Relaxed structures from a DFT study of interstitial Na at the C core of the basal 90° Shockley partial in SiC (P63mc)

They can include metastable forms and reference structures, such as a clean host or a free molecule. Learned potentials proposed many of the starting structures, and made any amorphous part.

The defect in the dipole's cell (C448NaSi448, charge -1), relaxed in r2SCAN:
897
Lattice="19.5527 -20.1928 -1.5565 17.7566 20.1928 1.5522 0 0 12.3107" pbc="T T T"
Si 9.003 -2.36 -0.154
C 8.902 -5.478 -0.055
C 17.567 -17.968 -0.017
Si 19.356 -17.341 -0.013
C 19.445 -15.448 -0.01
Si 15.935 -14.801 -0.011
Si 21.231 -14.817 -0.009
C 15.97 -12.914 -0.01
C 21.278 -12.915 -0.009
Si 14.205 -12.286 -0.01
Si 19.508 -12.288 -0.009
Si 24.845 -12.293 -0.009
C 14.21 -10.419 -0.01
C 19.523 -10.397 -0.009
C 24.864 -10.384 -0.007
Si 12.435 -9.808 -0.009
Si 17.745 -9.772 -0.009
Si 28.435 -9.751 -0.006
Si 23.083 -9.748 -0.007
C 12.429 -7.945 -0.011
C 17.731 -7.881 -0.008
C 23.08 -7.839 -0.006
C 28.446 -7.824 -0.003
Si 8.891 -7.332 -0.03
Si 14.183 -7.3 -0.007
Si 19.497 -7.244 -0.007
Si 24.861 -7.192 -0.004
Si 30.239 -7.203 -0.012
C 14.154 -5.425 -0.003
C 19.45 -5.355 -0.006
C 24.835 -5.282 0
C 30.265 -5.287 -0.018
Si 10.664 -4.896 -0.015
Si 5.441 -4.788 -0.026
Si 15.891 -4.761 -0.004
Si 21.211 -4.706 -0.007
Si 32.087 -4.691 -0.01
Si 26.624 -4.615 0.034
C 10.681 -3.064 -0.01
C 5.534 -2.908 -0.038
C 15.801 -2.869 0.003
C 21.1 -2.811 -0.01
C 32.165 -2.786 -0.017
Si 14.013 -2.27 0.007
Si 3.82 -2.231 -0.004
Si 19.282 -2.201 -0.005
Si 24.647 -2.114 0.014
Si 30.377 -2.109 -0.028
C 13.795 -0.379 0.023
C 4.027 -0.331 0.044
C 19.067 -0.315 -0.006
C 36.002 -0.305 -0.01
C 26.568 -2.683 0.094
Si 11.988 0.204 0.059
Si 5.884 0.263 0.087
Si 27.167 0.536 0.373
Si 9.411 0.231 1.184
C 8.141 -2.959 1.429
Si 25.077 0.536 1.406
C 8.973 2.142 1.447
C 20.213 -17.978 1.526
Si 22.018 -17.354 1.528
C 22.105 -15.456 1.529
C 16.8 -15.437 1.527
Si 18.577 -14.81 1.527
Si 23.903 -14.834 1.526
C 13.323 -12.892 1.529
C 18.621 -12.915 1.529
C 23.945 -12.924 1.529
Si 16.855 -12.288 1.528
Si 22.172 -12.288 1.53
C 11.549 -10.421 1.529
C 16.864 -10.407 1.529
C 22.191 -10.388 1.531
C 27.541 -10.397 1.532
Si 9.773 -9.804 1.526
Si 15.089 -9.789 1.529
Si 20.409 -9.761 1.531
Si 25.761 -9.745 1.532
C 9.77 -7.94 1.515
C 15.077 -7.911 1.527
C 20.398 -7.863 1.532
C 25.766 -7.825 1.534
Si 11.542 -7.339 1.526
Si 16.834 -7.267 1.53
Si 22.172 -7.223 1.533
Si 27.553 -7.183 1.54
C 11.531 -5.49 1.526
C 6.284 -5.431 1.516
C 16.792 -5.383 1.532
C 22.128 -5.329 1.534
Si 8.066 -4.812 1.483
Si 13.257 -4.805 1.531
Si 18.541 -4.732 1.533
Si 23.899 -4.673 1.536
Si 29.389 -4.655 1.535
C 2.903 -2.863 1.528
C 13.197 -2.913 1.539
C 18.436 -2.839 1.533
C 23.783 -2.78 1.538
C 29.457 -2.759 1.534
Si 6.419 -2.345 1.523
Si 11.412 -2.343 1.538
Si 16.635 -2.226 1.538
Si 21.948 -2.174 1.534
Si 33.119 -2.176 1.525
C 1.33 -0.314 1.541
C 16.42 -0.338 1.547
C 21.696 -0.292 1.532
C 33.353 -0.284 1.498
Si 19.895 0.327 1.54
Si 35.153 0.333 1.519
Si 29.923 0.392 1.524
C 3.334 2.204 1.547
C 19.72 2.22 1.544
Si 5.162 2.813 1.546
Si 10.753 2.769 1.528
Si 16.152 2.818 1.547
Si 21.464 2.866 1.542
Si 31.852 2.889 1.543
C 5.233 4.719 1.546
C 10.687 4.675 1.545
C 16.065 4.71 1.547
C 21.391 4.75 1.547
C 31.916 4.773 1.543
Si 7.039 5.338 1.539
Si 12.467 5.319 1.548
Si 17.834 5.355 1.546
Si 28.421 5.454 1.549
C 12.442 7.231 1.548
C 7.068 7.255 1.547
C 17.797 7.251 1.546
C 23.117 7.285 1.55
C 28.423 7.316 1.544
Si 10.653 7.861 1.548
Si 16.012 7.869 1.547
Si 21.341 7.893 1.546
C 16.008 9.764 1.547
C 21.333 9.772 1.544
C 26.644 9.774 1.542
Si 14.232 10.402 1.549
Si 19.563 10.402 1.545
Si 24.872 10.395 1.542
C 14.256 12.308 1.55
C 19.583 12.292 1.544
C 24.875 12.264 1.535
Si 16.048 12.93 1.548
Si 21.363 12.913 1.542
C 16.103 14.823 1.548
C 21.411 14.793 1.538
Si 17.903 15.452 1.547
C 18.009 17.348 1.55
Si 16.26 17.993 1.549
C 27.561 -5.265 1.55
Si 27.664 -2.093 1.609
C 11.159 -0.438 1.588
Si 3.136 0.307 1.551
Si 14.606 0.275 1.565
C 14.386 2.172 1.55
C 30.078 2.284 1.558
C 24.906 2.386 1.553
Si 26.658 2.99 1.603
C 26.66 4.844 1.575
Si 23.143 5.406 1.553
Si 26.649 7.916 1.551
C 10.659 9.778 1.55
C 6.665 -0.482 1.666
C 28.153 -0.241 1.738
C 8.12 -0.433 2.309
C 8.891 -5.473 3.038
Si 10.639 -4.853 3.05
Si 24.688 -2.118 3.046
C 30.816 -0.252 3.014
C 24.411 -0.237 3.003
Si 7.926 2.725 3.003
C 17.565 -17.968 3.063
Si 19.355 -17.342 3.065
C 19.444 -15.448 3.067
Si 15.945 -14.788 3.067
Si 21.231 -14.818 3.067
C 15.976 -12.905 3.068
C 21.278 -12.916 3.068
Si 14.207 -12.287 3.069
Si 19.508 -12.289 3.068
Si 24.848 -12.3 3.066
C 14.21 -10.418 3.067
C 19.523 -10.398 3.069
C 24.867 -10.389 3.07
Si 12.435 -9.806 3.066
Si 17.745 -9.774 3.068
Si 23.084 -9.751 3.07
Si 28.435 -9.754 3.073
C 12.43 -7.944 3.061
C 17.731 -7.883 3.068
C 23.081 -7.841 3.071
C 28.446 -7.826 3.08
Si 8.889 -7.325 3.053
Si 14.184 -7.302 3.062
Si 19.496 -7.245 3.07
Si 24.862 -7.195 3.073
Si 30.239 -7.204 3.08
C 14.157 -5.43 3.06
C 19.449 -5.357 3.071
C 24.838 -5.286 3.072
C 30.267 -5.288 3.087
Si 5.432 -4.801 3.066
Si 15.892 -4.761 3.069
Si 21.209 -4.708 3.072
Si 32.093 -4.698 3.075
Si 26.627 -4.618 3.079
C 10.64 -3.007 3.05
C 5.513 -2.924 3.067
C 15.806 -2.868 3.071
C 21.094 -2.816 3.072
C 32.184 -2.804 3.078
C 26.576 -2.687 3.08
Si 14.015 -2.271 3.078
Si 3.8 -2.243 3.072
Si 8.928 -2.2 3.12
Si 19.278 -2.203 3.074
Si 30.415 -2.114 3.07
C 13.769 -0.379 3.105
C 3.943 -0.341 3.094
C 19.053 -0.318 3.074
C 35.987 -0.304 3.068
Si 5.734 0.244 3.106
Si 11.923 0.197 3.13
Si 0.485 0.321 3.081
Si 17.251 0.304 3.085
Si 22.554 0.361 3.051
Si 32.559 0.357 3.051
C 6.046 2.148 3.066
C 11.672 2.116 3.085
C 17.063 2.199 3.088
C 22.35 2.247 3.083
C 32.703 2.25 3.076
C 27.521 2.374 3.149
Si 13.453 2.778 3.093
Si 18.818 2.841 3.083
Si 24.066 2.931 3.103
Si 34.477 2.867 3.075
Si 29.272 2.994 3.093
C 7.941 4.657 3.051
C 13.375 4.68 3.089
C 18.735 4.729 3.085
C 24.026 4.801 3.103
C 29.295 4.845 3.083
Si 9.749 5.286 3.076
Si 15.153 5.332 3.088
Si 20.495 5.375 3.085
Si 25.778 5.445 3.109
Si 31.066 5.429 3.082
C 9.752 7.216 3.086
C 15.12 7.237 3.087
C 20.461 7.264 3.085
C 25.767 7.309 3.093
Si 7.973 7.877 3.084
Si 13.332 7.859 3.089
Si 18.682 7.879 3.085
Si 23.993 7.91 3.087
Si 29.307 7.912 3.084
C 13.333 9.767 3.089
C 18.674 9.766 3.084
C 23.987 9.775 3.081
Si 11.555 10.42 3.089
Si 16.902 10.399 3.086
Si 22.218 10.402 3.082
C 11.572 12.344 3.09
C 16.925 12.297 3.086
C 22.23 12.282 3.08
Si 13.372 12.95 3.088
Si 18.71 12.922 3.084
Si 24.008 12.894 3.076
C 13.417 14.85 3.086
C 18.765 14.811 3.084
Si 20.558 15.435 3.08
Si 15.229 15.465 3.086
C 15.33 17.363 3.085
Si 18.922 17.98 3.086
Si 27.873 0.562 3.444
Si 8.302 0.177 4.067
Si 29.967 0.536 4.472
C 20.216 -17.977 4.603
Si 22.019 -17.353 4.604
C 22.107 -15.456 4.604
C 16.799 -15.44 4.606
Si 18.578 -14.812 4.607
Si 23.905 -14.835 4.601
C 13.321 -12.899 4.608
C 18.622 -12.916 4.608
C 23.947 -12.925 4.604
Si 16.856 -12.288 4.608
Si 22.173 -12.289 4.606
C 11.551 -10.423 4.604
C 16.865 -10.408 4.608
C 22.191 -10.389 4.608
C 27.539 -10.402 4.608
Si 9.775 -9.81 4.601
Si 15.089 -9.789 4.605
Si 20.41 -9.761 4.608
Si 25.761 -9.746 4.609
C 9.774 -7.952 4.588
C 15.077 -7.911 4.601
C 20.4 -7.861 4.609
C 25.765 -7.824 4.612
Si 11.54 -7.337 4.593
Si 16.834 -7.268 4.606
Si 22.174 -7.221 4.61
Si 27.548 -7.174 4.618
C 6.267 -5.457 4.603
C 11.532 -5.485 4.585
C 16.792 -5.385 4.606
C 22.134 -5.324 4.611
C 27.539 -5.241 4.629
Si 8.037 -4.833 4.583
Si 13.274 -4.83 4.602
Si 18.541 -4.733 4.609
Si 23.91 -4.666 4.61
Si 29.343 -4.604 4.612
C 8.067 -3.004 4.592
C 13.248 -2.963 4.607
C 2.894 -2.861 4.612
C 18.434 -2.84 4.611
C 23.817 -2.764 4.601
C 29.34 -2.631 4.606
Si 11.475 -2.416 4.596
Si 6.409 -2.304 4.612
Si 16.636 -2.23 4.612
Si 21.958 -2.172 4.604
Si 33.13 -2.177 4.608
C 9.628 -0.92 4.645
C 6.582 -0.396 4.639
C 1.329 -0.314 4.624
C 16.415 -0.342 4.627
C 21.696 -0.293 4.582
C 33.355 -0.286 4.605
Si 3.135 0.305 4.637
Si 14.601 0.266 4.634
Si 19.894 0.326 4.603
Si 35.152 0.334 4.613
Si 25.117 0.387 4.601
C 8.764 2.088 4.553
C 3.335 2.2 4.621
C 14.378 2.163 4.638
C 19.716 2.218 4.62
C 24.953 2.284 4.634
C 30.136 2.386 4.622
Si 10.684 2.695 4.589
Si 5.162 2.804 4.611
Si 16.147 2.814 4.63
Si 21.457 2.866 4.62
Si 31.886 2.931 4.617
C 10.646 4.622 4.622
C 5.235 4.708 4.617
C 16.061 4.706 4.627
C 21.388 4.751 4.624
C 31.936 4.802 4.619
Si 7.045 5.311 4.602
Si 12.445 5.29 4.624
Si 17.832 5.352 4.625
Si 23.136 5.419 4.629
Si 28.421 5.443 4.632
C 7.072 7.237 4.617
C 12.431 7.212 4.625
C 17.795 7.249 4.624
C 23.113 7.292 4.626
C 28.423 7.308 4.625
Si 10.648 7.853 4.625
Si 16.01 7.866 4.626
Si 21.339 7.895 4.624
Si 26.65 7.915 4.628
C 10.658 9.773 4.627
C 16.008 9.762 4.626
C 21.331 9.771 4.621
C 26.645 9.773 4.618
Si 14.231 10.401 4.627
Si 19.562 10.401 4.623
Si 24.872 10.394 4.619
C 14.255 12.309 4.627
C 19.579 12.29 4.622
C 24.874 12.261 4.614
Si 16.047 12.929 4.625
Si 21.359 12.908 4.621
C 16.102 14.824 4.624
C 21.403 14.787 4.619
Si 17.902 15.452 4.623
C 18.007 17.349 4.624
Si 16.256 17.992 4.624
Si 27.383 -2.064 4.675
C 11.162 -0.575 4.659
Si 26.664 2.972 4.677
C 26.658 4.83 4.65
C 26.892 -0.234 4.8
C 17.57 -17.968 6.139
Si 19.36 -17.342 6.144
C 19.447 -15.449 6.145
Si 15.935 -14.802 6.144
Si 21.235 -14.819 6.146
C 15.97 -12.914 6.145
C 21.28 -12.916 6.146
Si 14.206 -12.286 6.145
Si 19.51 -12.289 6.146
Si 24.844 -12.295 6.144
C 14.211 -10.418 6.144
C 19.523 -10.398 6.146
C 24.864 -10.386 6.148
Si 12.434 -9.809 6.141
Si 17.745 -9.772 6.146
Si 28.434 -9.755 6.147
Si 23.083 -9.749 6.148
C 12.429 -7.946 6.133
C 17.73 -7.882 6.146
C 23.08 -7.84 6.149
Si 8.894 -7.35 6.126
Si 14.186 -7.311 6.141
Si 19.496 -7.244 6.148
Si 30.239 -7.205 6.143
C 8.904 -5.511 6.107
C 14.164 -5.445 6.14
C 19.449 -5.355 6.149
C 30.265 -5.288 6.137
Si 10.657 -4.893 6.131
Si 5.426 -4.792 6.138
Si 15.898 -4.769 6.147
Si 21.21 -4.706 6.149
Si 32.087 -4.691 6.145
C 10.72 -3.069 6.144
C 5.499 -2.899 6.147
C 21.098 -2.812 6.146
C 32.165 -2.786 6.138
Si 14.035 -2.307 6.149
Si 9.079 -2.209 6.08
Si 30.377 -2.11 6.127
C 24.234 -0.261 6.106
C 36.001 -0.305 6.146
C 30.639 -0.219 6.079
Si 22.49 0.351 6.131
Si 32.492 0.367 6.123
Si 7.847 2.754 6.133
C 7.926 4.665 6.149
C 28.446 -7.827 6.152
Si 24.861 -7.193 6.151
C 24.835 -5.282 6.155
Si 26.623 -4.616 6.189
C 15.82 -2.878 6.151
C 26.568 -2.683 6.249
Si 3.794 -2.229 6.154
Si 19.278 -2.202 6.151
Si 24.647 -2.114 6.17
C 13.788 -0.413 6.183
C 3.992 -0.33 6.176
C 19.062 -0.317 6.154
Si 11.986 0.102 6.205
Si 0.486 0.322 6.159
Si 5.828 0.266 6.186
Si 17.244 0.301 6.167
Na 9.637 0.692 6.17
C 11.629 2.064 6.178
C 6.022 2.167 6.165
C 17.061 2.195 6.168
C 22.342 2.246 6.154
C 32.692 2.252 6.154
C 27.51 2.352 6.228
Si 13.424 2.76 6.171
Si 18.818 2.837 6.162
Si 24.061 2.935 6.156
Si 29.264 2.943 6.176
Si 34.474 2.863 6.156
C 13.356 4.663 6.166
C 18.734 4.725 6.163
C 24.023 4.803 6.161
C 29.289 4.814 6.169
Si 9.737 5.273 6.16
Si 15.142 5.322 6.164
Si 20.495 5.373 6.163
Si 25.778 5.442 6.182
Si 31.059 5.418 6.16
C 9.75 7.207 6.164
C 15.114 7.229 6.163
C 20.46 7.262 6.163
C 25.767 7.307 6.169
Si 7.971 7.872 6.158
Si 13.327 7.85 6.165
Si 18.68 7.877 6.163
Si 23.993 7.907 6.165
Si 29.308 7.912 6.16
C 13.333 9.759 6.165
C 18.674 9.765 6.162
C 23.986 9.771 6.159
Si 11.556 10.414 6.166
Si 16.901 10.397 6.164
Si 22.215 10.396 6.16
C 11.578 12.332 6.167
C 16.924 12.296 6.164
C 22.223 12.273 6.159
Si 13.374 12.947 6.167
Si 18.708 12.921 6.162
Si 24 12.879 6.156
C 13.422 14.846 6.168
C 18.761 14.811 6.162
Si 20.552 15.436 6.159
Si 15.232 15.464 6.165
C 15.337 17.362 6.166
Si 18.916 17.98 6.166
Si 27.167 0.536 6.528
Si 8.032 -4.881 7.623
C 8.065 -3.065 7.552
Si 25.078 0.536 7.561
C 20.217 -17.977 7.686
Si 22.022 -17.355 7.691
C 22.108 -15.457 7.687
C 16.801 -15.437 7.682
Si 18.579 -14.81 7.683
Si 23.905 -14.833 7.688
C 13.325 -12.893 7.684
C 18.622 -12.915 7.684
C 23.947 -12.922 7.686
Si 16.856 -12.289 7.683
Si 22.173 -12.288 7.686
C 11.552 -10.425 7.683
C 16.865 -10.408 7.684
C 22.19 -10.388 7.686
C 27.539 -10.396 7.687
Si 9.776 -9.815 7.681
Si 15.089 -9.791 7.684
Si 20.409 -9.761 7.686
Si 25.759 -9.744 7.687
C 9.775 -7.957 7.67
C 15.076 -7.913 7.684
C 20.397 -7.862 7.687
C 25.765 -7.824 7.689
Si 11.546 -7.355 7.674
Si 16.833 -7.269 7.686
Si 22.171 -7.223 7.688
Si 27.553 -7.183 7.695
C 6.259 -5.464 7.672
C 11.546 -5.509 7.67
C 16.791 -5.385 7.689
C 22.127 -5.329 7.689
C 27.561 -5.265 7.705
Si 13.286 -4.845 7.682
Si 18.54 -4.733 7.689
Si 23.898 -4.673 7.692
Si 29.389 -4.655 7.69
C 13.278 -2.975 7.693
C 2.893 -2.858 7.692
C 18.433 -2.84 7.691
C 23.783 -2.78 7.693
C 29.457 -2.759 7.689
Si 11.523 -2.452 7.68
Si 6.427 -2.304 7.673
Si 16.631 -2.231 7.698
Si 21.946 -2.175 7.69
Si 33.119 -2.176 7.681
C 1.33 -0.312 7.699
C 16.395 -0.344 7.711
C 21.696 -0.293 7.687
C 33.355 -0.284 7.654
Si 3.135 0.309 7.704
Si 14.566 0.259 7.738
Si 19.895 0.326 7.697
Si 35.154 0.333 7.676
Si 29.923 0.392 7.679
C 8.755 2.133 7.715
C 3.328 2.205 7.704
C 14.363 2.155 7.711
C 19.721 2.218 7.699
C 30.078 2.284 7.714
C 24.907 2.386 7.708
Si 10.671 2.705 7.737
Si 5.146 2.818 7.703
Si 16.138 2.808 7.704
Si 21.464 2.866 7.697
Si 31.853 2.889 7.699
C 10.642 4.627 7.708
C 5.229 4.719 7.699
C 16.055 4.701 7.703
C 21.391 4.75 7.703
C 26.66 4.844 7.73
C 31.917 4.773 7.698
Si 7.032 5.339 7.688
Si 12.44 5.289 7.706
Si 17.828 5.35 7.701
Si 23.143 5.406 7.708
Si 28.422 5.453 7.704
C 12.43 7.21 7.704
C 17.793 7.247 7.702
C 7.067 7.253 7.695
C 23.117 7.283 7.704
C 28.424 7.314 7.699
Si 10.647 7.854 7.702
Si 16.007 7.863 7.702
Si 21.34 7.89 7.701
Si 26.649 7.914 7.705
C 10.657 9.773 7.703
C 16.007 9.76 7.703
C 21.331 9.766 7.699
C 26.646 9.77 7.696
Si 14.231 10.399 7.704
Si 19.562 10.399 7.7
Si 24.871 10.387 7.697
C 14.256 12.306 7.705
C 19.578 12.29 7.7
C 24.873 12.25 7.693
Si 16.047 12.929 7.703
Si 21.357 12.908 7.697
C 16.102 14.823 7.704
C 21.399 14.791 7.697
Si 17.901 15.451 7.702
C 18.007 17.348 7.705
Si 16.259 17.992 7.704
Si 27.664 -2.093 7.764
C 9.594 -0.95 7.757
C 11.129 -0.621 7.763
C 6.62 -0.393 7.753
Si 26.658 2.99 7.758
C 28.154 -0.241 7.893
Si 8.337 0.272 8.254
Si 9.048 -2.429 8.945
C 17.565 -17.967 9.219
Si 19.355 -17.341 9.223
C 19.444 -15.447 9.223
Si 15.945 -14.788 9.222
Si 21.232 -14.817 9.225
C 15.977 -12.906 9.223
C 21.278 -12.915 9.224
Si 14.208 -12.288 9.225
Si 19.508 -12.288 9.224
Si 24.844 -12.291 9.225
C 14.212 -10.419 9.225
C 19.522 -10.397 9.225
C 24.864 -10.383 9.226
Si 12.436 -9.811 9.222
Si 17.744 -9.774 9.225
Si 28.434 -9.752 9.228
Si 23.082 -9.747 9.226
C 12.431 -7.95 9.218
C 17.729 -7.883 9.226
C 23.08 -7.839 9.226
C 28.445 -7.824 9.235
Si 8.894 -7.346 9.206
Si 14.186 -7.309 9.225
Si 19.495 -7.245 9.226
Si 24.862 -7.194 9.228
Si 30.239 -7.204 9.235
C 8.906 -5.496 9.18
C 14.161 -5.44 9.229
C 19.447 -5.356 9.229
C 24.838 -5.285 9.227
C 30.267 -5.288 9.242
Si 10.675 -4.92 9.211
Si 5.435 -4.785 9.211
Si 15.893 -4.764 9.23
Si 21.208 -4.708 9.228
Si 32.093 -4.698 9.231
Si 26.627 -4.618 9.234
C 10.725 -3.09 9.215
C 5.52 -2.892 9.215
C 15.806 -2.869 9.239
C 21.092 -2.816 9.228
C 32.184 -2.804 9.233
C 26.576 -2.687 9.236
Si 14.014 -2.281 9.243
Si 3.8 -2.231 9.228
Si 19.276 -2.203 9.231
Si 24.688 -2.118 9.201
Si 30.415 -2.113 9.226
C 19.05 -0.319 9.228
C 30.816 -0.252 9.17
C 35.991 -0.303 9.226
C 24.412 -0.236 9.158
Si 0.492 0.322 9.241
Si 17.247 0.302 9.239
Si 22.555 0.361 9.205
Si 32.559 0.357 9.206
C 6.023 2.181 9.246
C 17.063 2.197 9.238
C 22.351 2.247 9.238
C 32.704 2.25 9.231
Si 7.862 2.833 9.237
Si 18.818 2.84 9.235
Si 34.478 2.867 9.23
Si 29.272 2.994 9.249
C 7.916 4.719 9.233
C 13.356 4.662 9.244
C 18.734 4.727 9.239
C 29.296 4.845 9.239
Si 9.737 5.294 9.246
Si 15.141 5.322 9.242
Si 20.495 5.374 9.24
Si 31.066 5.429 9.237
C 9.751 7.22 9.243
C 15.114 7.229 9.241
C 20.46 7.263 9.24
C 25.768 7.308 9.248
Si 7.97 7.879 9.24
Si 13.326 7.853 9.242
Si 18.681 7.878 9.24
Si 23.993 7.907 9.243
Si 29.309 7.91 9.239
C 13.331 9.763 9.242
C 18.674 9.766 9.24
C 23.985 9.77 9.237
Si 11.554 10.42 9.242
Si 16.901 10.398 9.24
Si 22.214 10.395 9.238
C 11.572 12.344 9.244
C 16.925 12.297 9.241
C 22.221 12.271 9.236
Si 13.372 12.95 9.242
Si 18.709 12.922 9.24
Si 23.996 12.872 9.23
C 13.417 14.85 9.242
C 18.762 14.812 9.241
Si 20.552 15.439 9.237
Si 15.229 15.466 9.242
C 15.33 17.364 9.242
Si 18.915 17.982 9.246
C 13.698 -0.393 9.282
C 3.959 -0.329 9.251
Si 11.791 0.157 9.333
Si 5.749 0.275 9.271
C 11.618 2.078 9.265
C 27.521 2.374 9.305
Si 13.423 2.755 9.251
Si 24.067 2.931 9.258
C 24.026 4.801 9.258
Si 25.779 5.444 9.264
Si 27.873 0.562 9.599
C 8.148 -2.927 10.607
Si 8.341 0.356 10.571
Si 29.966 0.536 10.627
C 9.774 -7.952 10.749
C 6.289 -5.43 10.743
Si 8.065 -4.823 10.7
Si 6.436 -2.265 10.737
C 21.698 -0.293 10.735
C 20.214 -17.976 10.76
Si 22.018 -17.351 10.766
C 22.105 -15.454 10.763
C 16.798 -15.439 10.761
Si 18.577 -14.811 10.762
Si 23.902 -14.83 10.765
C 13.321 -12.899 10.764
C 18.621 -12.915 10.763
C 23.945 -12.92 10.763
Si 16.855 -12.288 10.764
Si 22.172 -12.286 10.763
C 11.552 -10.423 10.762
C 16.864 -10.407 10.764
C 22.19 -10.387 10.764
C 27.539 -10.394 10.766
Si 9.775 -9.811 10.76
Si 15.089 -9.789 10.764
Si 20.409 -9.76 10.764
Si 25.76 -9.742 10.766
C 15.076 -7.91 10.765
C 20.399 -7.86 10.765
C 25.764 -7.821 10.768
Si 11.546 -7.354 10.758
Si 16.833 -7.267 10.765
Si 22.174 -7.22 10.766
Si 27.548 -7.173 10.774
C 11.541 -5.507 10.759
C 16.79 -5.383 10.768
C 22.134 -5.323 10.766
C 27.539 -5.24 10.784
Si 13.271 -4.826 10.765
Si 18.539 -4.732 10.768
Si 23.91 -4.666 10.765
Si 29.344 -4.604 10.767
C 2.902 -2.855 10.769
C 13.224 -2.942 10.776
C 18.431 -2.839 10.771
C 23.817 -2.764 10.756
C 29.34 -2.631 10.762
Si 11.451 -2.411 10.78
Si 16.632 -2.227 10.776
Si 21.959 -2.172 10.759
Si 33.13 -2.177 10.763
Si 27.383 -2.064 10.831
C 6.591 -0.363 10.814
C 1.344 -0.312 10.785
C 16.41 -0.34 10.776
C 33.355 -0.285 10.761
Si 3.159 0.308 10.807
Si 14.59 0.269 10.787
Si 19.896 0.326 10.755
Si 35.153 0.334 10.769
Si 25.118 0.388 10.757
C 3.342 2.203 10.792
C 8.768 2.208 10.761
C 14.386 2.166 10.778
C 19.717 2.219 10.772
C 24.953 2.284 10.79
C 30.135 2.386 10.777
Si 10.662 2.702 10.791
Si 5.168 2.812 10.801
Si 16.151 2.815 10.776
Si 21.458 2.866 10.774
Si 31.886 2.931 10.772
Si 26.664 2.972 10.832
C 10.647 4.636 10.784
C 5.235 4.719 10.786
C 16.063 4.707 10.778
C 21.389 4.751 10.778
C 26.658 4.83 10.806
C 31.936 4.802 10.774
Si 7.036 5.346 10.785
Si 12.443 5.296 10.783
Si 17.833 5.353 10.778
Si 23.137 5.419 10.784
Si 28.422 5.443 10.788
C 12.432 7.217 10.782
C 17.796 7.249 10.779
C 7.067 7.26 10.782
C 23.113 7.292 10.782
C 28.424 7.308 10.78
Si 10.65 7.862 10.781
Si 16.01 7.866 10.778
Si 21.339 7.895 10.78
Si 26.65 7.913 10.784
C 10.658 9.779 10.781
C 16.007 9.763 10.779
C 21.33 9.771 10.779
C 26.646 9.769 10.775
Si 14.231 10.402 10.779
Si 19.562 10.402 10.778
Si 24.872 10.388 10.775
C 14.255 12.31 10.781
C 19.581 12.293 10.778
C 24.875 12.254 10.768
Si 16.047 12.93 10.78
Si 21.36 12.912 10.774
C 16.102 14.824 10.78
C 21.406 14.796 10.774
Si 17.901 15.453 10.78
C 18.006 17.351 10.784
Si 16.256 17.993 10.782
C 11.031 -0.566 10.975
C 26.892 -0.233 10.956
C 9.514 -0.52 11.68
C 30.638 -0.219 12.234
C 24.234 -0.261 12.261
Si 0.489 0.323 12.315
Si 17.252 0.305 12.314
Si 22.49 0.352 12.286
Si 32.491 0.367 12.278
C 11.682 2.114 12.308
C 6.075 2.173 12.343
C 17.065 2.2 12.317
C 22.341 2.246 12.309
C 32.691 2.252 12.31
Si 7.932 2.79 12.314
Si 13.458 2.784 12.314
Si 18.821 2.84 12.315
Si 24.061 2.935 12.312
Si 29.263 2.943 12.331
Si 34.473 2.864 12.311
C 7.935 4.7 12.322
C 13.376 4.684 12.319
C 18.736 4.728 12.317
C 24.023 4.803 12.316
C 29.289 4.814 12.325
Si 9.749 5.301 12.321
Si 15.154 5.334 12.317
Si 20.496 5.375 12.318
Si 25.778 5.442 12.338
Si 31.059 5.418 12.316
C 9.754 7.227 12.319
C 15.121 7.237 12.318
C 20.461 7.264 12.319
C 25.767 7.308 12.325
Si 7.972 7.883 12.321
Si 13.333 7.86 12.318
Si 18.682 7.88 12.318
Si 23.993 7.908 12.321
Si 29.308 7.912 12.317
C 13.334 9.766 12.318
C 18.675 9.767 12.317
C 23.987 9.773 12.316
Si 11.557 10.417 12.321
Si 16.902 10.399 12.318
Si 22.219 10.402 12.315
C 11.578 12.334 12.323
C 16.925 12.298 12.319
C 22.232 12.284 12.312
Si 13.374 12.948 12.322
Si 18.71 12.924 12.317
Si 24.01 12.891 12.305
C 13.423 14.847 12.324
C 18.765 14.814 12.318
Si 20.557 15.441 12.315
Si 15.232 15.465 12.321
C 15.336 17.362 12.322
Si 18.922 17.983 12.325
C 27.51 2.352 12.384
